Relaxed structures from a DFT study of an O vacancy holding one H in amorphous Ga-Zn oxide (Ga:Zn = 1:1)

They can include metastable forms and reference structures, such as a clean host or a free molecule. Learned potentials proposed many of the starting structures, and made any amorphous part.

A periodic cell (Ga36HO89Zn36, charge -1), relaxed in r2SCAN:
162
Lattice="12.613 0 0 0 12.613 0 0 0 12.613" pbc="T T T"
Ga 12.244 5.736 0.004
O 5.74 11.454 0.003
O 2.505 10.432 0.076
O 11.938 10.634 0.148
O 10.431 0.661 0.153
Zn 6.067 7.005 0.362
O 12.59 7.473 0.613
O 8.6 10.968 0.677
O 6.166 1.219 0.912
Zn 6.745 3.088 0.876
Zn 9.106 5.281 1.045
O 6.97 8.67 1.044
O 0.833 3.159 1.135
O 3.756 0.073 1.215
O 8.535 3.5 1.164
Zn 4.043 2.048 1.28
Zn 8.932 8.684 1.326
Zn 0.179 1.342 1.435
Zn 9.492 1.902 1.354
O 11.151 5.15 1.423
Ga 3.436 9.379 1.362
Ga 4.37 5.302 1.712
Ga 11.994 11.021 1.946
O 0.754 12.238 1.915
O 5.197 3.633 1.97
Ga 5.472 12.295 1.969
O 5.738 6.438 2.244
O 8.789 6.733 2.337
Ga 0.552 7.909 2.292
O 11.246 2.067 2.39
O 2.742 5.201 2.417
O 2.391 8.231 2.38
Ga 8.799 11.512 2.435
O 4.697 10.181 2.497
Ga 1.91 3.629 2.565
Ga 11.566 3.835 2.636
Zn 2.477 12.39 2.661
O 8.7 0.797 2.8
O 2.801 2.046 2.892
O 12.453 9.513 2.924
Zn 6.659 9.555 2.857
O 6.915 11.492 2.856
O 10.634 11.72 2.918
O 8.907 9.629 3.028
Zn 10.474 6.34 3.43
Ga 7.187 6.731 3.362
O 5.164 0.736 3.635
O 12.417 6.763 3.564
Zn 10.497 0.846 3.73
O 0.487 3.976 3.715
Zn 5.877 3.781 3.766
O 10.315 4.368 3.944
Zn 7.131 0.81 3.979
O 2.825 11.265 4.145
Zn 2.638 7.829 4.345
O 6.97 8.298 4.343
Ga 4.276 10.248 4.357
Ga 3.817 1.707 4.492
O 6.986 5.298 4.508
H 4.116 8.61 4.642
O 7.223 2.655 4.714
Zn 8.567 4 4.677
Ga 0.635 5.561 4.718
Ga 9.114 8.915 4.712
Ga 12.51 9.918 4.777
O 9.57 7.129 4.959
O 4.453 3.393 5.077
O 2.31 6.094 5.139
O 0.12 11.679 5.233
O 1.326 8.905 5.348
O 10.809 9.596 5.381
O 10.364 1.684 5.472
O 2.534 1.085 5.568
O 7.652 0.002 5.745
O 5.491 10.579 5.7
Zn 11.003 3.512 5.75
Zn 1.998 11.876 5.789
Zn 3.35 4.759 6.06
O 12.269 4.911 6.152
Zn 6.038 2.669 6.31
Zn 6.642 8.941 6.321
O 8.423 9.714 6.275
Zn 11.911 0.331 6.359
Zn 6.433 5.673 6.36
Ga 9.046 0.858 6.549
O 9.319 4.481 6.532
Ga 9.345 6.353 6.601
Ga 6.083 12.094 6.587
O 5.156 1.083 6.809
Ga 10.028 10.396 6.857
O 7.682 6.951 7.072
Ga 2.017 8.914 7.111
O 0.197 1.684 7.247
O 4.632 5.839 7.23
O 10.233 12.18 7.171
Zn 2.144 1.812 7.288
O 2.519 3.711 7.444
O 2.185 10.787 7.391
O 6.585 4.055 7.5
Zn 4.071 7.739 7.553
O 10.738 6.715 7.803
Ga 12 5.354 7.896
O 8.585 1.708 8.087
Zn 8.434 3.65 8.134
O 0.595 8.406 8.124
O 5.764 8.626 8.091
O 10.801 9.878 8.412
O 5.925 11.929 8.457
O 2.963 0.6 8.697
Ga 4.792 0.884 8.711
Ga 5.132 4.67 8.684
O 11.217 3.926 8.771
Zn 12.298 2.236 8.95
O 0.849 5.726 8.944
Zn 7.147 7.422 8.916
Ga 10.796 8.159 8.961
O 4.84 2.806 9.147
Ga 2.036 4.274 9.084
Ga 2.323 11.52 9.066
Zn 5.535 10.216 9.258
Zn 9.165 0.575 9.512
Ga 0.93 7.489 9.615
O 8.993 7.895 9.626
Zn 11.579 11.3 9.575
O 6.276 5.786 9.696
O 11.158 0.797 9.786
O 1.232 2.931 10.037
O 8.716 4.151 10.032
O 3.533 4.918 9.979
O 3.72 10.723 10.137
O 0.818 11.315 10.127
O 11.942 8.009 10.406
O 9.758 11.22 10.445
Ga 10.517 4.182 10.475
O 2.38 7.526 10.74
O 6.802 9.542 10.659
Zn 8.753 9.579 10.667
O 4.909 0.815 10.836
Ga 7.208 4.775 10.921
Ga 4.564 2.743 10.964
O 8.08 0.535 11.175
Zn 3.145 9.198 11.191
Zn 9.286 6.927 11.332
O 10.811 5.743 11.397
Ga 11.563 1.341 11.494
Ga 2.934 5.891 11.48
O 11.452 3.14 11.625
O 6.163 3.441 11.627
Ga 6.428 0.448 11.86
Ga 1.359 3.038 11.913
O 1.275 5.086 11.936
Zn 3.844 11.864 11.961
O 0.677 1.045 12.08
Zn 11.647 8.853 12.143
Zn 0.925 11.59 12.114
Ga 9.339 12.001 12.053
O 3.253 2.844 12.231
O 7.743 6.01 12.212
O 9.703 8.576 12.23
Ga 6.194 9.71 12.366
O 4.379 5.919 12.581
O 4.554 8.749 12.563

A periodic cell (Ga36HO89Zn36, charge -1), relaxed in HSE06:
162
Lattice="12.613 0 0 0 12.613 0 0 0 12.613" pbc="T T T"
Ga 12.25 5.727 0.002
O 5.747 11.45 0.001
O 10.426 0.665 0.148
O 2.509 10.441 0.09
O 11.947 10.62 0.161
Zn 6.085 6.986 0.363
O 12.59 7.46 0.62
O 8.605 10.974 0.677
O 6.179 1.216 0.898
Zn 6.741 3.088 0.866
O 6.959 8.667 1.034
O 0.847 3.155 1.123
Zn 9.104 5.27 1.054
O 3.773 0.073 1.224
O 8.526 3.495 1.19
Zn 4.038 2.051 1.289
Zn 8.915 8.677 1.328
Zn 0.177 1.346 1.43
Zn 9.489 1.898 1.362
O 11.152 5.138 1.412
Ga 3.436 9.373 1.37
Ga 4.37 5.3 1.698
O 0.745 12.247 1.932
O 5.199 3.637 1.964
Ga 11.999 11.021 1.951
Ga 5.487 12.323 1.969
O 5.744 6.422 2.238
O 8.781 6.727 2.345
Ga 0.546 7.91 2.294
O 11.246 2.076 2.389
O 2.752 5.195 2.408
O 2.379 8.237 2.385
Ga 8.797 11.509 2.431
O 4.692 10.154 2.512
Ga 1.904 3.638 2.557
Ga 11.557 3.839 2.637
Zn 2.478 12.371 2.649
O 8.703 0.786 2.807
Zn 6.653 9.559 2.846
O 6.908 11.497 2.847
O 2.796 2.061 2.892
O 12.45 9.512 2.925
O 10.631 11.715 2.908
O 8.897 9.632 3.029
Zn 10.465 6.343 3.442
Ga 7.178 6.735 3.364
O 5.169 0.765 3.623
O 12.412 6.762 3.56
Zn 10.501 0.843 3.721
O 0.481 3.987 3.699
Zn 5.864 3.786 3.768
O 10.305 4.37 3.938
Zn 7.137 0.817 3.988
O 2.837 11.267 4.145
O 6.962 8.3 4.335
Zn 2.626 7.831 4.354
Ga 4.278 10.249 4.363
Ga 3.809 1.716 4.481
O 6.972 5.307 4.51
O 7.216 2.665 4.711
Zn 8.548 4.021 4.679
Ga 0.627 5.562 4.713
H 4.117 8.613 4.678
Ga 9.107 8.92 4.708
Ga 12.502 9.919 4.774
O 9.568 7.14 4.966
O 4.444 3.394 5.076
O 2.3 6.086 5.13
O 0.116 11.675 5.23
O 1.313 8.909 5.35
O 10.802 9.601 5.372
O 10.374 1.677 5.473
O 2.557 1.078 5.574
Zn 10.982 3.526 5.738
O 5.492 10.598 5.699
O 7.649 0.015 5.757
Zn 1.992 11.874 5.781
Zn 3.342 4.761 6.072
O 12.265 4.911 6.146
Zn 6.026 2.674 6.302
Zn 6.639 8.965 6.316
O 8.425 9.717 6.268
Zn 11.908 0.327 6.362
Zn 6.436 5.671 6.373
Ga 9.054 0.855 6.548
O 9.314 4.491 6.527
Ga 9.348 6.361 6.602
Ga 6.085 12.102 6.596
O 5.168 1.087 6.83
Ga 10.028 10.393 6.849
O 7.688 6.945 7.074
Ga 1.998 8.921 7.113
O 4.631 5.831 7.236
O 10.229 12.172 7.158
O 0.224 1.63 7.283
Zn 2.159 1.809 7.291
O 2.176 10.788 7.396
O 2.506 3.713 7.452
O 6.578 4.05 7.506
Zn 4.069 7.734 7.562
O 10.741 6.715 7.8
Ga 12.004 5.358 7.887
O 8.6 1.708 8.079
Zn 8.427 3.646 8.129
O 0.585 8.39 8.122
O 5.767 8.629 8.083
O 10.799 9.877 8.401
O 5.928 11.93 8.459
O 2.978 0.593 8.707
Ga 4.798 0.883 8.719
Ga 5.13 4.673 8.691
O 11.228 3.931 8.763
O 0.844 5.724 8.943
Zn 7.15 7.425 8.909
Zn 12.3 2.235 8.954
Ga 10.805 8.163 8.953
Ga 2.035 4.278 9.089
Ga 2.326 11.521 9.066
O 4.833 2.813 9.156
Zn 5.537 10.216 9.259
Zn 9.166 0.593 9.521
Ga 0.923 7.483 9.613
O 9.003 7.897 9.623
Zn 11.577 11.301 9.569
O 6.282 5.782 9.694
O 11.152 0.798 9.796
O 1.233 2.941 10.046
O 8.726 4.158 10.023
O 3.527 4.94 9.967
O 3.716 10.717 10.139
O 0.821 11.317 10.121
O 11.943 8.018 10.399
Ga 10.525 4.188 10.461
O 9.768 11.204 10.458
O 2.368 7.53 10.74
O 6.799 9.542 10.667
Zn 8.753 9.569 10.678
O 4.933 0.815 10.833
Ga 7.22 4.776 10.91
Ga 4.587 2.729 10.97
O 8.085 0.52 11.174
Zn 3.133 9.202 11.203
Zn 9.307 6.925 11.32
O 10.831 5.741 11.385
Ga 11.56 1.348 11.497
Ga 2.934 5.899 11.472
O 11.437 3.139 11.611
O 6.175 3.448 11.618
Ga 6.439 0.432 11.858
Ga 1.378 3.034 11.912
O 1.285 5.087 11.941
Zn 3.858 11.851 11.971
O 0.669 1.043 12.079
Zn 0.912 11.581 12.104
Ga 9.35 11.996 12.053
O 3.268 2.831 12.222
O 7.761 6.001 12.203
O 9.702 8.565 12.239
Zn 11.643 8.838 12.152
Ga 6.179 9.704 12.364
O 4.376 5.925 12.576
O 4.542 8.755 12.567

A periodic cell (Ga36HO89Zn36, charge +1), relaxed in r2SCAN:
162
Lattice="12.613 0 0 0 12.613 0 0 0 12.613" pbc="T T T"
Ga 12.266 5.723 0.014
O 4.404 5.849 0.034
O 2.545 10.569 0.037
O 11.98 10.595 0.044
O 10.383 0.64 0.185
Zn 6.118 6.902 0.424
O 0.014 7.458 0.628
O 8.57 10.965 0.658
O 6.442 1.091 0.811
Zn 6.778 3.02 0.878
O 6.945 8.62 1.015
O 3.893 0.114 1.205
O 0.857 3.1 1.17
Zn 9.07 5.225 1.163
Zn 3.997 2.06 1.313
Ga 3.413 9.494 1.345
Zn 0.097 1.313 1.429
O 8.501 3.457 1.427
O 11.113 5.112 1.369
Zn 8.925 8.65 1.356
Zn 9.443 1.82 1.462
Ga 5.645 12.177 1.632
Ga 4.408 5.212 1.754
Ga 12 10.98 1.824
O 0.752 12.216 1.863
O 5.213 3.516 1.997
O 5.772 6.337 2.293
Ga 0.518 7.925 2.331
O 11.22 2.041 2.442
O 8.757 6.734 2.402
O 2.334 8.457 2.449
Ga 8.803 11.469 2.429
O 4.695 10.266 2.501
Ga 1.867 3.561 2.623
Ga 11.493 3.827 2.628
O 2.83 5.097 2.595
Zn 2.474 12.43 2.55
Zn 6.583 9.502 2.825
O 10.654 11.653 2.821
O 8.736 0.701 2.927
O 2.807 1.987 2.949
O 12.321 9.502 2.895
O 6.848 11.507 2.859
O 8.748 9.624 3.046
Ga 7.172 6.71 3.442
Zn 10.418 6.403 3.513
O 12.373 6.74 3.558
O 0.423 3.961 3.707
Zn 10.618 0.712 3.784
Zn 5.89 3.779 3.799
O 5.035 0.48 3.913
Zn 7.117 0.749 4
O 10.284 4.409 3.953
H 2.692 5.72 4.083
O 2.76 11.193 4.082
Ga 4.611 11.258 4.187
Zn 2.549 9.083 4.285
O 6.874 8.299 4.391
Ga 3.776 1.72 4.588
O 6.963 5.28 4.585
O 7.2 2.602 4.727
Zn 8.539 3.98 4.672
Ga 0.53 5.537 4.719
Ga 12.15 10.077 4.699
Ga 8.875 8.963 4.788
O 2.326 5.846 5.01
O 9.507 7.218 5.022
O 4.471 3.364 5.108
O 12.502 11.853 5.084
O 10.467 9.883 5.321
O 0.852 8.99 5.391
O 10.395 1.661 5.502
O 2.494 1.11 5.642
Zn 1.755 11.993 5.639
Zn 10.947 3.525 5.736
O 5.44 10.729 5.721
O 7.667 12.589 5.759
Zn 3.335 4.612 6.159
O 12.252 4.889 6.176
Zn 6.386 9.002 6.303
Zn 6.085 2.672 6.376
Zn 6.397 5.694 6.43
O 8.21 9.688 6.429
Zn 11.777 0.287 6.508
Ga 8.999 0.942 6.525
O 9.302 4.507 6.529
Ga 9.301 6.381 6.638
Ga 2.212 9.215 6.685
Ga 6.159 12.128 6.713
O 5.193 1.102 6.903
Ga 9.801 10.445 6.953
O 7.65 6.922 7.186
O 4.546 5.79 7.268
O 2.002 10.945 7.292
O 0.235 1.466 7.412
Zn 2.142 1.747 7.417
O 10.051 12.223 7.367
O 2.412 3.665 7.506
O 6.545 4.085 7.563
Zn 4.003 7.61 7.645
O 10.765 6.747 7.776
Ga 11.957 5.334 7.917
O 8.499 1.805 8.036
O 5.612 8.614 8.085
Zn 8.422 3.733 8.154
O 2.24 8.23 8.28
O 10.903 9.801 8.256
O 5.973 11.934 8.556
O 2.995 0.587 8.79
Ga 4.809 0.899 8.77
O 11.221 3.892 8.776
Ga 5.103 4.687 8.762
O 0.833 5.795 8.89
Zn 12.303 2.202 9.018
Zn 7.081 7.481 8.985
Ga 10.694 8.148 8.986
Ga 2.305 11.509 9.018
Ga 1.997 4.311 9.132
O 4.793 2.837 9.206
Zn 5.504 10.198 9.259
Zn 9.229 0.608 9.355
Ga 1.133 7.513 9.56
Zn 11.597 11.189 9.58
O 8.996 7.832 9.7
O 11.131 0.765 9.834
O 6.232 5.814 9.774
O 8.739 4.235 10.041
O 3.486 5.008 9.989
O 1.197 2.973 10.083
O 12.146 8.22 10.14
O 3.705 10.69 10.079
O 0.83 11.277 10.085
Ga 10.544 4.223 10.476
O 9.886 10.983 10.512
O 6.783 9.355 10.606
O 4.956 0.815 10.846
Zn 8.738 9.482 10.796
Ga 7.213 4.779 10.934
O 8.178 0.379 10.99
Ga 4.594 2.733 11.019
O 2.288 7.522 10.995
Zn 3.094 9.217 11.181
O 10.981 5.843 11.252
Zn 9.326 6.842 11.412
Ga 11.482 1.373 11.527
O 6.211 3.411 11.649
Ga 2.934 5.886 11.567
Ga 6.555 0.399 11.706
O 11.367 3.167 11.683
Zn 3.865 11.901 11.846
Ga 1.361 3.013 11.948
O 1.303 5.035 12.019
Zn 11.733 8.789 12.048
Zn 0.92 11.64 12.039
Ga 9.414 11.918 12.009
O 0.621 1.069 12.07
O 3.265 2.822 12.258
O 7.787 5.939 12.281
O 9.785 8.489 12.298
Ga 6.136 9.584 12.296
O 5.783 11.384 12.452
O 4.479 8.752 12.589

A periodic cell (Ga36HO89Zn36, charge +1), relaxed in HSE06:
162
Lattice="12.613 0 0 0 12.613 0 0 0 12.613" pbc="T T T"
Ga 12.268 5.72 0.021
O 4.39 5.863 0.043
O 2.545 10.577 0.051
O 11.993 10.579 0.072
O 10.373 0.643 0.172
Zn 6.131 6.887 0.431
O 0.014 7.452 0.64
O 8.563 10.971 0.659
O 6.433 1.097 0.804
Zn 6.765 3.026 0.872
O 6.934 8.619 1.008
O 3.9 0.11 1.221
O 0.872 3.097 1.166
Zn 9.072 5.218 1.165
Zn 3.99 2.058 1.318
Zn 0.099 1.318 1.427
O 8.494 3.453 1.406
O 11.118 5.106 1.373
Zn 8.909 8.644 1.354
Ga 3.414 9.495 1.353
Zn 9.438 1.821 1.455
Ga 5.652 12.187 1.629
Ga 4.402 5.219 1.754
Ga 12.007 10.983 1.844
O 0.743 12.229 1.892
O 5.207 3.526 1.994
O 5.775 6.328 2.294
Ga 0.523 7.929 2.336
O 11.216 2.049 2.431
O 8.752 6.727 2.404
Ga 8.801 11.465 2.426
O 2.336 8.456 2.452
O 4.693 10.253 2.512
Ga 1.864 3.565 2.623
Ga 11.489 3.828 2.633
O 2.834 5.092 2.603
Zn 2.474 12.414 2.554
Zn 6.582 9.501 2.82
O 10.647 11.653 2.82
O 8.727 0.693 2.914
O 12.335 9.503 2.905
O 6.838 11.509 2.858
O 2.804 1.997 2.952
O 8.746 9.627 3.045
Ga 7.171 6.709 3.443
Zn 10.418 6.395 3.518
O 12.375 6.742 3.559
O 0.42 3.967 3.698
Zn 10.599 0.724 3.765
Zn 5.877 3.785 3.801
O 5.031 0.488 3.914
Zn 7.123 0.753 4.009
O 10.28 4.403 3.953
H 2.688 5.697 4.074
O 2.779 11.181 4.085
Ga 4.623 11.269 4.178
Zn 2.582 9.051 4.3
O 6.877 8.297 4.381
Ga 3.768 1.721 4.584
O 6.958 5.284 4.584
O 7.191 2.611 4.716
Zn 8.529 3.989 4.684
Ga 0.529 5.539 4.714
Ga 12.17 10.06 4.71
Ga 8.884 8.956 4.778
O 2.324 5.83 4.997
O 9.504 7.212 5.02
O 4.462 3.361 5.106
O 12.523 11.825 5.102
O 10.488 9.848 5.319
O 0.873 8.98 5.394
O 10.39 1.657 5.493
O 2.499 1.099 5.64
Zn 1.778 11.974 5.639
Zn 10.949 3.527 5.735
O 5.446 10.752 5.715
O 7.658 12.611 5.778
Zn 3.333 4.616 6.165
O 12.253 4.897 6.172
Zn 6.391 9.038 6.291
Zn 6.075 2.675 6.364
Zn 6.408 5.687 6.437
O 8.226 9.691 6.406
Zn 11.79 0.297 6.488
Ga 9.017 0.926 6.532
O 9.307 4.509 6.529
Ga 9.312 6.381 6.635
Ga 2.198 9.213 6.707
Ga 6.147 12.146 6.717
O 5.188 1.112 6.914
Ga 9.818 10.435 6.935
O 7.666 6.907 7.188
O 4.553 5.785 7.269
O 2.006 10.94 7.307
O 10.073 12.207 7.336
O 0.222 1.491 7.403
Zn 2.13 1.753 7.405
O 2.416 3.67 7.517
O 6.543 4.075 7.564
Zn 4.013 7.624 7.579
O 10.772 6.75 7.772
Ga 11.965 5.34 7.912
O 8.525 1.804 8.031
O 5.623 8.62 8.07
Zn 8.418 3.73 8.151
O 2.24 8.211 8.279
O 10.891 9.798 8.259
O 5.954 11.94 8.552
O 2.987 0.587 8.787
Ga 4.795 0.903 8.771
O 11.227 3.91 8.779
Ga 5.102 4.687 8.762
O 0.835 5.791 8.891
Zn 12.296 2.211 9.017
Zn 7.079 7.476 8.968
Ga 10.698 8.146 8.984
Ga 2.303 11.513 9.026
Ga 1.999 4.311 9.14
O 4.791 2.841 9.211
Zn 5.499 10.199 9.255
Zn 9.22 0.647 9.384
Ga 1.136 7.507 9.558
Zn 11.585 11.196 9.571
O 9.001 7.838 9.696
O 11.123 0.777 9.837
O 6.238 5.805 9.768
O 8.743 4.232 10.039
O 3.483 5.004 9.998
O 1.191 2.981 10.091
O 12.147 8.21 10.135
O 3.695 10.689 10.085
O 0.821 11.286 10.081
Ga 10.547 4.229 10.474
O 9.888 10.982 10.528
O 6.778 9.373 10.614
O 4.957 0.819 10.845
Zn 8.736 9.482 10.793
Ga 7.22 4.777 10.928
O 8.165 0.371 10.997
Ga 4.598 2.733 11.019
O 2.283 7.521 10.995
Zn 3.087 9.219 11.195
O 10.978 5.836 11.268
Zn 9.329 6.848 11.401
Ga 11.481 1.376 11.528
O 6.209 3.42 11.641
Ga 2.929 5.889 11.568
Ga 6.545 0.399 11.707
O 11.357 3.163 11.672
Ga 1.37 3.012 11.949
Zn 3.871 11.893 11.855
O 1.305 5.036 12.029
Zn 0.903 11.627 12.036
Ga 9.406 11.919 12.012
O 0.612 1.066 12.073
Zn 11.727 8.78 12.058
O 3.269 2.811 12.252
O 7.794 5.935 12.271
O 9.779 8.487 12.3
Ga 6.128 9.589 12.297
O 5.784 11.389 12.459
O 4.473 8.768 12.592

A periodic cell (Ga36HO89Zn36, charge +1), relaxed in r2SCAN:
162
Lattice="12.613 0 0 0 12.613 0 0 0 12.613" pbc="T T T"
O 4.415 5.855 0.011
O 10.467 0.632 0.144
O 4.545 8.721 0.051
O 2.569 10.446 0.072
Zn 6.098 6.944 0.397
O 12.556 7.448 0.549
O 8.675 10.959 0.609
O 6.414 1.127 0.821
Zn 6.793 3.054 0.884
O 6.996 8.634 1.029
O 0.886 3.116 1.148
Zn 9.094 5.247 1.099
O 3.884 0.11 1.166
Zn 4.034 2.065 1.286
O 8.555 3.464 1.319
Zn 8.96 8.641 1.315
Zn 0.16 1.334 1.394
Zn 9.492 1.833 1.387
O 11.148 5.131 1.371
Ga 3.425 9.437 1.428
Ga 4.399 5.25 1.749
Ga 11.984 11.022 1.717
O 0.799 12.197 1.691
Ga 5.636 12.21 1.673
O 5.223 3.549 1.979
Ga 0.544 7.891 2.195
O 5.798 6.359 2.27
O 11.268 2.041 2.397
O 8.803 6.733 2.366
Ga 8.846 11.48 2.383
O 2.808 5.143 2.533
O 2.362 8.308 2.509
O 4.733 10.27 2.517
Zn 2.471 12.438 2.542
Ga 1.918 3.596 2.586
Ga 11.546 3.824 2.607
O 12.443 9.532 2.735
Zn 6.63 9.534 2.824
O 6.921 11.517 2.812
O 10.711 11.657 2.823
O 8.781 0.721 2.866
O 2.825 1.994 2.919
O 8.835 9.633 2.998
Ga 7.213 6.729 3.404
Zn 10.491 6.365 3.456
O 12.457 6.793 3.548
Zn 10.626 0.751 3.739
O 0.476 3.971 3.696
Zn 5.866 3.849 3.784
O 5.089 0.5 3.853
O 10.306 4.382 3.919
Zn 7.178 0.772 3.985
O 2.783 11.291 4.056
Ga 4.593 11.268 4.181
O 6.972 8.328 4.37
Ga 3.806 1.756 4.544
Zn 2.144 7.972 4.451
Ga 12.305 10.161 4.477
Zn 8.54 3.999 4.645
O 6.972 5.326 4.579
O 7.184 2.636 4.663
Ga 0.627 5.531 4.703
Ga 9.015 8.934 4.708
O 9.582 7.18 4.965
O 0.01 11.886 5.005
O 4.429 3.447 5.084
O 2.224 6.233 5.235
O 10.675 9.793 5.159
O 0.926 9.105 5.45
O 10.443 1.638 5.48
O 2.604 1.082 5.657
Zn 10.967 3.516 5.708
O 5.498 10.742 5.681
Zn 1.887 11.943 5.65
O 7.748 12.578 5.746
Zn 3.333 4.877 6.1
O 12.269 4.874 6.129
Zn 6.051 2.743 6.304
Zn 6.59 9.052 6.274
Zn 11.949 0.375 6.402
Zn 6.366 5.796 6.415
O 8.482 9.649 6.404
Ga 9.122 0.841 6.549
O 9.314 4.503 6.492
Ga 9.334 6.375 6.589
Ga 6.207 12.152 6.682
Ga 10.121 10.403 6.79
O 5.277 1.139 6.887
O 7.7 6.958 7.135
O 0.291 1.628 7.331
O 4.547 5.975 7.326
Ga 0.857 9.447 7.266
O 10.285 12.145 7.292
Zn 2.217 1.854 7.355
O 2.527 3.77 7.449
O 1.692 11.068 7.416
O 6.525 4.144 7.497
O 10.813 6.753 7.716
Ga 11.998 5.326 7.867
O 11.518 9.667 7.915
O 8.591 1.791 7.999
O 5.725 8.739 7.969
Zn 8.389 3.735 8.083
O 1.909 8.308 8.238
Zn 4.042 7.667 8.286
O 6.019 11.956 8.524
O 3.061 0.64 8.715
O 11.223 3.908 8.735
Ga 5.103 4.744 8.73
Ga 4.882 0.935 8.755
O 0.823 5.777 8.915
Zn 7.094 7.538 8.914
Ga 10.782 8.178 8.893
Zn 12.343 2.261 8.974
Ga 2.043 4.333 9.092
Ga 2.338 11.617 9.079
O 4.832 2.892 9.193
Zn 5.526 10.233 9.25
Zn 9.196 0.778 9.463
O 9.071 7.963 9.565
Zn 11.671 11.426 9.604
O 6.287 5.853 9.716
Ga 1.097 7.464 9.662
O 11.144 0.843 9.809
H 4.192 8.076 9.864
O 1.247 2.985 10.036
O 8.724 4.21 9.977
O 3.493 5.085 9.96
O 3.722 10.777 10.116
O 0.867 11.37 10.145
O 12.107 8.232 10.15
Ga 10.523 4.235 10.419
O 9.951 10.988 10.357
O 6.805 9.399 10.615
Zn 8.738 9.535 10.742
O 5.051 0.841 10.805
Ga 7.232 4.815 10.901
Ga 4.667 2.734 11.006
O 8.237 0.346 11.05
Zn 3.312 9.07 11.101
O 10.952 5.848 11.212
O 2.136 7.518 11.155
Zn 9.333 6.903 11.304
Ga 11.548 1.435 11.51
O 6.253 3.453 11.645
Ga 2.928 5.896 11.572
Ga 6.592 0.388 11.739
O 11.336 3.214 11.664
Ga 1.43 3.014 11.916
Zn 3.882 11.821 11.894
O 0.682 1.126 12.02
O 1.299 5.008 11.985
Zn 11.706 8.82 12.008
Ga 9.565 11.861 11.958
Zn 1.005 11.611 12.109
O 3.317 2.832 12.225
O 7.821 5.998 12.219
O 9.762 8.53 12.223
Ga 6.178 9.599 12.321
O 5.816 11.394 12.485
Ga 12.255 5.685 12.567
O 11.892 10.663 12.551
